Relaxed structures from a DFT study of Co on W's site at the 1/2⟨111⟩ 71° mixed dislocation in W (Im-3m)

They can include metastable forms and reference structures, such as a clean host or a free molecule. Learned potentials proposed many of the starting structures, and made any amorphous part.

The defect in the dipole's cell (CoW608, net moment 0.3 μB), relaxed in PBEsol with the first 420 atoms held:
609
Lattice="37.532 0 -0.4553 1.2473 31.2353 0.4388 0 0 8.1959" pbc="T T T"
W 36.922 8.81 -0.157
W 33.022 10.916 -0.154
W 36.726 13.341 -0.213
W 33.29 2.059 -0.055
W 29.279 4.149 -0.1
W 21.42 4.219 -0.142
W 37.208 4.397 -0.07
W 25.363 6.362 -0.116
W 33.159 6.452 -0.11
W 17.566 6.561 -0.118
W 29.231 8.595 -0.12
W 21.526 8.669 -0.101
W 25.385 10.83 -0.106
W 17.797 11.057 -0.054
W 29.192 13.066 -0.135
W 21.614 13.177 -0.065
W 37.399 0.061 0.01
W 13.908 8.953 -0.039
W 6.756 9.249 0.12
W 10.371 11.446 0.058
W 6.653 13.708 0.131
W 2.994 11.273 0.212
W 3.523 6.744 0.343
W 3.838 2.419 0.469
W 7.911 0.322 0.568
W 7.907 4.784 0.565
W 15.943 0.062 0.672
W 11.978 2.424 0.666
W 35.546 11.012 0.735
W 35.432 15.554 0.689
W 24.043 4.155 0.781
W 31.907 4.207 0.823
W 16.131 4.413 0.751
W 27.957 6.356 0.797
W 20.171 6.474 0.792
W 35.771 6.537 0.798
W 12.288 6.76 0.789
W 24.091 8.611 0.802
W 31.803 8.641 0.783
W 16.423 8.842 0.838
W 27.934 10.818 0.79
W 20.313 10.959 0.836
W 24.13 13.098 0.822
W 31.718 13.124 0.751
W 35.968 2.169 0.872
W 12.826 11.303 0.92
W 16.62 13.393 0.892
W 20.399 15.504 0.876
W 16.709 17.959 0.935
W 9.076 9.259 1.008
W 9.16 13.718 0.997
W 12.926 15.843 0.955
W 9.161 18.182 1.005
W 5.337 20.39 1.029
W 12.977 20.359 0.983
W 1.452 22.523 1.033
W 9.16 22.655 1.008
W 13.052 24.835 1.013
W 5.264 24.85 1.003
W 1.271 26.945 0.972
W 9.16 27.111 1.008
W 5.193 29.272 0.968
W 13.122 29.267 1.047
W 5.451 11.428 1.072
W 1.678 13.475 1.123
W 5.385 15.907 1.051
W 1.591 18.018 1.079
W 1.912 8.925 1.174
W 2.36 4.516 1.311
W 6.277 6.861 1.318
W 2.561 0.18 1.399
W 6.558 2.53 1.437
W 37.383 29.07 1.386
W 10.575 0.283 1.526
W 37.806 20.226 1.523
W 14.682 2.297 1.61
W 10.719 4.663 1.593
W 34.229 13.221 1.635
W 37.92 15.684 1.569
W 26.66 4.128 1.707
W 18.784 4.309 1.671
W 34.549 4.293 1.742
W 22.768 6.404 1.702
W 30.556 6.389 1.712
W 14.949 6.658 1.708
W 26.66 8.584 1.707
W 18.968 8.748 1.732
W 34.368 8.715 1.682
W 30.483 10.849 1.685
W 22.843 10.88 1.731
W 26.659 13.057 1.709
W 11.452 9.096 1.848
W 15.3 11.17 1.795
W 19.111 13.28 1.779
W 15.421 15.735 1.838
W 7.911 11.514 1.931
W 11.654 13.638 1.864
W 7.902 15.95 1.929
W 11.69 18.141 1.892
W 15.507 20.279 1.878
W 7.886 20.421 1.924
W 4.017 22.598 1.932
W 11.729 22.629 1.912
W 15.649 24.765 1.923
W 7.863 24.883 1.917
W 3.912 27.032 1.891
W 11.777 27.084 1.933
W 7.839 29.327 1.903
W 4.376 9.074 2.019
W 4.16 13.613 1.998
W 4.102 18.114 1.963
W 15.78 29.173 1.978
W 0.517 11.131 2.072
W 0.861 6.637 2.158
W 35.952 31.177 2.249
W 5.245 0.282 2.342
W 1.129 2.289 2.257
W 5.096 4.655 2.27
W 9.261 2.533 2.429
W 13.256 0.18 2.469
W 17.369 2.176 2.541
W 9.531 6.867 2.54
W 36.726 13.341 2.519
W 36.627 17.897 2.471
W 29.279 4.149 2.632
W 21.42 4.219 2.59
W 13.451 4.529 2.555
W 25.363 6.362 2.616
W 33.159 6.452 2.622
W 17.566 6.561 2.614
W 29.231 8.595 2.612
W 21.526 8.669 2.631
W 36.922 8.81 2.575
W 25.385 10.83 2.626
W 33.022 10.916 2.578
W 29.192 13.066 2.597
W 37.399 0.061 2.742
W 33.29 2.059 2.677
W 37.208 4.397 2.662
W 13.908 8.953 2.693
W 17.797 11.057 2.678
W 21.614 13.177 2.667
W 14.137 13.515 2.74
W 17.91 15.619 2.723
W 10.371 11.446 2.79
W 10.42 15.925 2.807
W 14.206 18.062 2.78
W 6.628 18.173 2.849
W 10.435 20.409 2.82
W 6.588 22.644 2.835
W 14.294 22.57 2.815
W 2.66 24.786 2.824
W 10.456 24.877 2.831
W 6.541 27.09 2.815
W 2.529 29.18 2.769
W 10.478 29.326 2.844
W 6.756 9.249 2.852
W 2.994 11.273 2.944
W 6.653 13.708 2.863
W 2.88 15.809 2.904
W 2.798 20.323 2.869
W 14.401 27.02 2.856
W 3.523 6.744 3.075
W 3.838 2.419 3.201
W 7.911 0.322 3.3
W 7.907 4.784 3.297
W 15.943 0.062 3.404
W 11.978 2.424 3.398
W 35.432 15.554 3.421
W 24.043 4.155 3.513
W 16.131 4.413 3.483
W 27.957 6.356 3.529
W 20.171 6.474 3.524
W 35.771 6.537 3.53
W 12.288 6.76 3.521
W 24.091 8.611 3.534
W 31.803 8.641 3.515
W 27.934 10.818 3.522
W 35.546 11.012 3.467
W 31.718 13.124 3.483
W 35.968 2.169 3.604
W 31.907 4.207 3.555
W 16.423 8.842 3.57
W 20.313 10.959 3.568
W 24.13 13.098 3.554
W 16.62 13.393 3.624
W 20.399 15.504 3.608
W 9.076 9.259 3.741
W 12.826 11.303 3.652
W 9.16 13.718 3.729
W 12.926 15.843 3.687
W 16.709 17.959 3.667
W 9.161 18.182 3.737
W 12.977 20.359 3.715
W 9.16 22.655 3.74
W 13.052 24.835 3.745
W 5.264 24.85 3.735
W 1.271 26.945 3.704
W 9.16 27.111 3.74
W 5.193 29.272 3.7
W 5.451 11.428 3.804
W 5.385 15.907 3.783
W 1.591 18.018 3.811
W 5.337 20.39 3.761
W 1.452 22.523 3.765
W 13.122 29.267 3.779
W 1.912 8.925 3.906
W 1.678 13.475 3.855
W 2.36 4.516 4.043
W 6.277 6.861 4.05
W 2.561 0.18 4.131
W 37.383 29.07 4.118
W 6.558 2.53 4.169
W 10.576 0.283 4.258
W 14.682 2.297 4.342
W 10.719 4.663 4.325
W 37.92 15.684 4.301
W 37.806 20.226 4.255
W 26.66 4.128 4.439
W 18.784 4.309 4.403
W 22.768 6.404 4.434
W 30.556 6.389 4.444
W 14.949 6.658 4.44
W 26.66 8.584 4.439
W 34.368 8.715 4.414
W 30.483 10.849 4.417
W 26.659 13.057 4.441
W 34.229 13.221 4.367
W 34.549 4.293 4.474
W 18.968 8.748 4.464
W 22.843 10.88 4.463
W 15.3 11.17 4.526
W 19.111 13.28 4.511
W 11.452 9.096 4.58
W 11.655 13.638 4.596
W 15.421 15.735 4.57
W 11.69 18.141 4.624
W 15.507 20.279 4.61
W 11.729 22.629 4.644
W 7.863 24.883 4.649
W 3.912 27.032 4.623
W 7.839 29.327 4.635
W 7.911 11.514 4.663
W 4.16 13.613 4.73
W 7.902 15.95 4.661
W 4.102 18.114 4.695
W 7.886 20.421 4.656
W 4.017 22.598 4.664
W 15.649 24.765 4.655
W 11.777 27.084 4.665
W 15.78 29.173 4.71
W 4.376 9.074 4.751
W 0.517 11.131 4.804
W 0.861 6.637 4.89
W 1.129 2.289 4.989
W 5.096 4.655 5.002
W 35.952 31.177 4.981
W 5.245 0.282 5.074
W 13.256 0.18 5.201
W 9.261 2.533 5.161
W 36.627 17.897 5.203
W 17.369 2.176 5.273
W 21.42 4.219 5.322
W 13.451 4.529 5.287
W 25.363 6.362 5.348
W 17.566 6.561 5.346
W 9.53 6.866 5.272
W 29.231 8.595 5.344
W 36.922 8.81 5.307
W 33.022 10.916 5.31
W 29.192 13.066 5.329
W 36.726 13.341 5.251
W 33.29 2.059 5.409
W 29.279 4.149 5.364
W 37.207 4.397 5.394
W 33.159 6.452 5.354
W 21.526 8.669 5.363
W 13.908 8.953 5.425
W 25.385 10.83 5.358
W 17.797 11.057 5.41
W 21.614 13.177 5.399
W 37.399 0.061 5.474
W 10.371 11.446 5.522
W 14.137 13.515 5.472
W 17.91 15.619 5.455
W 10.42 15.925 5.539
W 14.206 18.062 5.511
W 14.294 22.57 5.547
W 6.541 27.09 5.547
W 2.529 29.18 5.501
W 6.756 9.249 5.584
W 6.653 13.708 5.595
W 2.88 15.809 5.636
W 6.628 18.173 5.581
W 2.798 20.323 5.601
W 10.435 20.409 5.552
W 6.588 22.644 5.567
W 2.66 24.786 5.556
W 10.456 24.877 5.563
W 14.401 27.02 5.588
W 10.478 29.326 5.576
W 2.994 11.273 5.676
W 3.523 6.744 5.807
W 3.838 2.419 5.933
W 7.911 0.322 6.032
W 7.907 4.784 6.029
W 15.943 0.062 6.136
W 11.978 2.424 6.13
W 24.043 4.155 6.245
W 16.131 4.413 6.215
W 31.803 8.641 6.246
W 35.546 11.012 6.199
W 31.718 13.124 6.215
W 35.432 15.554 6.153
W 35.968 2.169 6.336
W 31.907 4.207 6.287
W 27.957 6.356 6.261
W 20.171 6.474 6.256
W 35.771 6.537 6.262
W 12.288 6.76 6.253
W 24.091 8.611 6.266
W 16.423 8.842 6.302
W 27.934 10.818 6.254
W 20.313 10.959 6.3
W 24.13 13.098 6.286
W 20.399 15.504 6.34
W 12.826 11.303 6.384
W 16.62 13.393 6.356
W 12.926 15.843 6.419
W 16.709 17.959 6.399
W 12.977 20.359 6.447
W 1.271 26.945 6.436
W 5.193 29.272 6.432
W 9.076 9.26 6.472
W 5.451 11.428 6.536
W 9.16 13.718 6.46
W 5.385 15.907 6.515
W 1.591 18.018 6.543
W 9.161 18.182 6.469
W 5.337 20.39 6.493
W 1.452 22.523 6.497
W 9.16 22.655 6.472
W 13.052 24.835 6.477
W 5.264 24.85 6.467
W 9.16 27.111 6.472
W 13.122 29.267 6.511
W 1.912 8.925 6.638
W 1.678 13.475 6.587
W 2.36 4.516 6.775
W 6.277 6.861 6.782
W 2.561 0.18 6.863
W 6.558 2.53 6.901
W 37.383 29.07 6.85
W 10.575 0.283 6.99
W 37.92 15.684 7.033
W 37.806 20.226 6.987
W 14.682 2.297 7.074
W 18.784 4.309 7.135
W 10.719 4.663 7.057
W 34.368 8.715 7.146
W 30.483 10.849 7.149
W 34.229 13.221 7.099
W 26.66 4.128 7.171
W 34.549 4.293 7.206
W 22.768 6.404 7.166
W 30.556 6.389 7.176
W 14.949 6.658 7.172
W 26.66 8.584 7.171
W 18.968 8.748 7.196
W 22.843 10.88 7.195
W 26.659 13.057 7.173
W 19.111 13.28 7.243
W 11.452 9.096 7.312
W 15.3 11.17 7.259
W 11.654 13.638 7.328
W 15.421 15.735 7.302
W 15.507 20.279 7.342
W 7.911 11.514 7.395
W 7.902 15.95 7.393
W 4.102 18.114 7.427
W 11.69 18.141 7.356
W 7.886 20.421 7.388
W 4.017 22.598 7.396
W 11.729 22.629 7.376
W 15.649 24.765 7.387
W 7.863 24.883 7.381
W 3.912 27.032 7.355
W 11.777 27.084 7.397
W 15.78 29.173 7.442
W 7.839 29.327 7.367
W 4.376 9.074 7.483
W 0.517 11.131 7.536
W 4.16 13.613 7.462
W 0.861 6.637 7.622
W 1.129 2.289 7.721
W 5.096 4.655 7.734
W 35.952 31.177 7.713
W 5.245 0.282 7.806
W 13.256 0.18 7.933
W 9.261 2.532 7.893
W 36.627 17.897 7.935
W 17.369 2.176 8.005
W 13.451 4.529 8.019
W 9.531 6.866 8.004
W 14.137 13.515 8.204
W 17.91 15.619 8.187
W 14.206 18.062 8.244
W 2.529 29.18 8.234
W 10.42 15.925 8.271
W 6.628 18.173 8.313
W 2.798 20.323 8.333
W 10.435 20.409 8.284
W 6.588 22.644 8.299
W 14.294 22.57 8.279
W 2.66 24.786 8.288
W 10.456 24.877 8.295
W 14.401 27.02 8.32
W 6.541 27.09 8.279
W 10.478 29.326 8.308
W 2.88 15.809 8.368
W 25.341 1.906 -0.128
W 22.381 26.69 0.161
W 22.575 31.044 0.249
W 26.569 28.67 0.292
Co 27.264 24.262 0.359
W 30.576 30.959 0.374
W 30.749 26.589 0.45
W 34.697 28.953 0.458
W 35.301 20.107 0.641
W 34.97 24.601 0.556
W 20.045 2.059 0.736
W 31.654 17.635 0.716
W 31.43 22.177 0.685
W 27.978 1.91 0.812
W 27.918 15.296 0.784
W 24.166 17.604 0.845
W 27.892 19.758 0.782
W 20.514 20.063 0.918
W 24.342 22.144 0.855
W 16.849 22.491 0.981
W 20.861 24.574 1.009
W 17.038 26.931 1.043
W 25.152 26.471 1.118
W 21.151 28.929 1.105
W 25.251 30.936 1.19
W 29.273 28.703 1.283
W 33.262 31.062 1.317
W 29.631 24.373 1.43
W 33.475 26.729 1.407
W 33.906 22.313 1.537
W 37.584 24.7 1.461
W 34.138 17.766 1.59
W 30.355 19.831 1.637
W 22.702 1.964 1.667
W 30.627 1.968 1.748
W 30.432 15.338 1.662
W 26.659 17.533 1.714
W 26.712 22.022 1.69
W 22.896 15.395 1.758
W 19.198 17.843 1.82
W 22.989 19.936 1.788
W 19.387 22.393 1.874
W 23.5 24.456 1.926
W 19.692 26.822 1.965
W 23.868 28.776 2.046
W 19.884 31.172 2.043
W 27.91 30.905 2.149
W 27.949 26.443 2.154
W 31.991 28.826 2.249
W 36.15 26.842 2.331
W 36.43 22.426 2.415
W 32.335 24.496 2.38
W 32.938 15.433 2.541
W 32.817 19.972 2.499
W 25.342 1.907 2.604
W 25.402 15.318 2.637
W 29.161 17.546 2.58
W 29.041 22.012 2.601
W 21.682 17.719 2.702
W 25.441 19.799 2.654
W 18.019 20.18 2.767
W 21.891 22.275 2.753
W 18.251 24.678 2.831
W 26.255 24.36 2.862
W 22.38 26.69 2.895
W 18.457 29.061 2.906
W 26.573 28.682 3.02
W 22.575 31.043 2.977
W 30.577 30.958 3.106
W 30.753 26.591 3.187
W 34.697 28.953 3.19
W 34.966 24.601 3.289
W 31.653 17.637 3.447
W 35.301 20.107 3.373
W 31.434 22.177 3.418
W 27.979 1.91 3.543
W 20.045 2.059 3.468
W 27.917 15.296 3.517
W 27.893 19.752 3.513
W 24.165 17.605 3.577
W 20.512 20.062 3.647
W 24.345 22.134 3.58
W 16.849 22.491 3.714
W 20.867 24.575 3.741
W 17.038 26.931 3.776
W 21.15 28.933 3.837
W 25.116 26.541 3.866
W 25.248 30.942 3.921
W 29.27 28.702 4.013
W 33.262 31.062 4.049
W 33.474 26.73 4.141
W 29.593 24.381 4.153
W 37.584 24.7 4.193
W 34.138 17.766 4.322
W 33.906 22.313 4.27
W 22.702 1.963 4.399
W 30.432 15.338 4.394
W 26.66 17.534 4.447
W 30.356 19.829 4.371
W 26.716 22.023 4.433
W 30.626 1.968 4.48
W 22.895 15.395 4.489
W 22.982 19.925 4.519
W 19.198 17.843 4.553
W 19.384 22.395 4.606
W 23.534 24.465 4.668
W 19.693 26.821 4.696
W 23.858 28.787 4.785
W 19.884 31.171 4.774
W 27.929 26.446 4.886
W 27.911 30.908 4.882
W 31.991 28.828 4.981
W 36.431 22.427 5.147
W 32.317 24.496 5.109
W 36.15 26.842 5.062
W 32.82 19.971 5.23
W 25.342 1.906 5.336
W 32.937 15.434 5.273
W 29.158 17.548 5.313
W 29.044 22.009 5.331
W 25.401 15.319 5.37
W 21.682 17.718 5.435
W 25.441 19.811 5.385
W 18.019 20.18 5.499
W 21.891 22.272 5.476
W 18.251 24.678 5.564
W 22.377 26.696 5.627
W 18.456 29.06 5.638
W 26.347 24.382 5.73
W 26.566 28.697 5.75
W 22.574 31.044 5.711
W 30.577 30.959 5.837
W 30.749 26.593 5.917
W 34.697 28.954 5.922
W 34.969 24.601 6.02
W 35.301 20.107 6.105
W 20.044 2.061 6.201
W 27.918 15.296 6.248
W 31.653 17.636 6.179
W 31.431 22.176 6.157
W 27.979 1.91 6.276
W 24.166 17.604 6.309
W 27.894 19.763 6.254
W 24.326 22.127 6.312
W 20.511 20.061 6.38
W 16.848 22.49 6.445
W 20.875 24.575 6.473
W 17.037 26.931 6.507
W 25.123 26.534 6.617
W 21.149 28.932 6.57
W 29.272 28.708 6.745
W 25.25 30.941 6.656
W 33.262 31.063 6.781
W 29.589 24.387 6.875
W 37.585 24.7 6.925
W 33.473 26.726 6.87
W 33.907 22.314 7.001
W 22.701 1.964 7.132
W 30.432 15.339 7.126
W 34.138 17.766 7.054
W 30.36 19.824 7.103
W 30.625 1.967 7.212
W 22.895 15.395 7.222
W 26.658 17.537 7.179
W 26.679 22.095 7.181
W 19.199 17.842 7.285
W 22.982 19.924 7.251
W 19.389 22.393 7.338
W 23.528 24.457 7.389
W 19.695 26.822 7.428
W 23.86 28.787 7.518
W 19.884 31.172 7.507
W 27.957 26.472 7.603
W 27.909 30.907 7.616
W 31.992 28.828 7.712
W 32.324 24.496 7.842
W 36.15 26.842 7.795
W 36.431 22.426 7.879
W 32.937 15.434 8.005
W 29.16 17.547 8.044
W 32.818 19.973 7.964
W 25.402 15.319 8.101
W 25.441 19.814 8.111
W 29.025 22.021 8.057
W 21.683 17.719 8.168
W 18.019 20.18 8.231
W 21.894 22.273 8.212
W 18.252 24.678 8.293
W 18.457 29.061 8.37
